Relaxed structures from a DFT study of the aqueous equilibrium [B(OH)3] + C2H2O4 ⇌ [B(C2O4)(OH)(H2O)] + H2O; ligand, in any protonation state: oxalate

They can include metastable forms and fragments. Learned potentials proposed many of the starting structures.

A dissolved species (1 B, 2 C, 3 H and 6 O atoms, singlet), relaxed in B3LYP-D4 in a continuum of water:
12
pbc="F F F"
B -0.273 -0.598 0.198
O -0.96 0.723 0.177
C -0.422 1.498 -0.743
O -0.758 2.623 -1.024
C 0.729 0.704 -1.411
O 0.776 -0.485 -0.843
O 1.447 1.11 -2.292
O -1.05 -1.735 0.03
O 0.415 -0.639 1.601
H -1.784 -1.804 0.659
H 0.851 -1.485 1.823
H 1.029 0.088 1.825

A dissolved species (1 B, 2 C, 3 H and 6 O atoms, singlet), relaxed in B3LYP-D4 in a continuum of water:
12
pbc="F F F"
B -1.023 0.936 -0.077
O 0.329 1.095 0.36
C 1.291 0.211 0.426
O 2.414 0.451 0.805
C 0.894 -1.218 -0.021
O -0.231 -1.463 -0.396
O 1.854 -2.11 0.044
O -1.252 1.226 -1.379
O -1.926 0.705 0.903
H 2.683 -1.704 0.372
H -2.184 1.194 -1.644
H -2.85 0.678 0.608

A dissolved species (1 B, 2 C, 5 H and 7 O atoms, singlet), relaxed in B3LYP-D4 in a continuum of water:
15
pbc="F F F"
B 0.109 0.519 1.184
O -1.036 0.447 0.197
C -1.299 -0.333 -0.8
O -2.428 -0.602 -1.176
C -0.125 -0.927 -1.64
O 1.028 -0.545 -1.573
O -0.498 -1.862 -2.479
O -0.191 1.382 2.254
O 1.258 1.23 0.307
O 0.49 -0.79 1.544
H -1.47 -1.987 -2.424
H -0.409 2.282 1.971
H 1.424 0.651 -0.491
H 2.098 1.338 0.79
H 1.047 -0.804 2.336

A dissolved species (1 B, 2 C, 3 H and 6 O atoms, singlet), relaxed in B3LYP-D4 in a continuum of water:
12
pbc="F F F"
B 0.149 -0.526 0.326
O -0.636 -0.718 -0.911
C -0.457 0.307 -1.722
O -0.969 0.466 -2.803
C 0.545 1.276 -1.043
O 0.875 0.755 0.123
O 0.95 2.312 -1.51
O 0.897 -1.65 0.643
O -0.903 -0.161 1.444
H -1.339 -0.928 1.863
H 1.455 -1.545 1.428
H -0.567 0.413 2.16

A dissolved species with 12 outer waters (1 B, 2 C, 27 H and 18 O atoms, singlet), relaxed in B3LYP-D4 in a continuum of water:
48
pbc="F F F"
B -0.983 -0.284 -0.983
O -2.192 0.468 -1.541
C -1.983 0.846 -2.769
O -2.738 1.494 -3.47
C -0.589 0.339 -3.207
O -0.059 -0.295 -2.19
O -0.09 0.509 -4.296
O -1.25 -1.595 -0.573
O -0.447 0.582 0.073
H -1.631 -1.665 0.332
H 0.351 0.227 0.626
H -0.314 1.618 -0.19
O 0.34 -3.833 -0.994
H -0.25 -3.062 -0.834
H 0.838 -3.943 -0.154
O 3.272 -1.76 0.157
H 4.223 -1.58 0.12
H 2.963 -1.863 -0.784
O 0.423 -2.204 3.006
H 0.883 -2.908 2.495
H -0.505 -2.208 2.687
O 2.256 2.092 2.756
H 3.187 2.016 3.012
H 2.032 1.228 2.329
O -2.614 4.084 -0.111
H -2.936 3.803 0.759
H -3.288 3.747 -0.754
O 1.917 -3.848 1.337
H 2.447 -4.615 1.605
H 2.556 -3.184 0.984
O -0.199 2.95 -0.578
H -1.07 3.396 -0.398
H 0.482 3.407 -0.017
O -2.19 -1.954 1.984
H -2.808 -2.697 2.076
H -2.649 -1.196 2.383
O 1.691 4.09 0.987
H 1.959 3.379 1.625
H 2.494 4.296 0.484
O 2.145 -2.17 -2.26
H 1.542 -2.87 -1.905
H 1.543 -1.411 -2.375
O 1.478 -0.222 1.512
H 1.093 -0.907 2.127
H 2.178 -0.704 1.002
O -4.424 3.188 -1.977
H -5.149 2.683 -1.577
H -3.934 2.535 -2.522

A dissolved species with 12 outer waters (1 B, 2 C, 27 H and 18 O atoms, singlet), relaxed in B3LYP-D4 in a continuum of water:
48
pbc="F F F"
B -1.268 2.339 0.108
O 0.127 2.378 0.425
C 0.959 1.36 0.461
O 2.116 1.466 0.797
C 0.306 0.036 -0.009
O -0.838 0.118 -0.444
O 0.961 -1.069 0.074
O -1.617 2.815 -1.122
O -2.137 2.127 1.129
H 1.925 -1.03 0.475
H -2.597 2.826 -1.227
H -3.062 2.221 0.81
O 4.424 0.449 -2.44
H 4.728 0.416 -3.359
H 3.443 0.583 -2.495
O 1.801 -1.794 3.406
H 2.418 -1.694 2.655
H 1.214 -2.549 3.158
O -0.109 0.099 2.828
H 0.622 -0.508 3.105
H -0.221 0.723 3.56
O 3.283 -1.097 1.061
H 3.422 -0.139 1.168
H 3.933 -1.386 0.358
O -5.009 -0.136 -1.151
H -4.27 -0.712 -0.836
H -5.076 -0.311 -2.102
O 4.98 -1.723 -0.905
H 4.727 -2.527 -1.384
H 4.794 -0.975 -1.532
O 0.442 3.109 -2.966
H -0.353 3.055 -2.39
H 0.098 3.189 -3.868
O -4.267 2.413 -0.608
H -4.594 1.505 -0.843
H -5.043 2.993 -0.602
O -0.072 -3.738 2.76
H -0.832 -3.116 2.616
H 0.088 -4.145 1.896
O 1.726 0.757 -2.433
H 1.273 1.603 -2.677
H 1.236 0.064 -2.899
O -2.045 -1.857 2.508
H -2.393 -1.808 1.592
H -1.439 -1.084 2.598
O -2.906 -1.645 -0.191
H -2.108 -1.112 -0.407
H -2.788 -2.488 -0.656
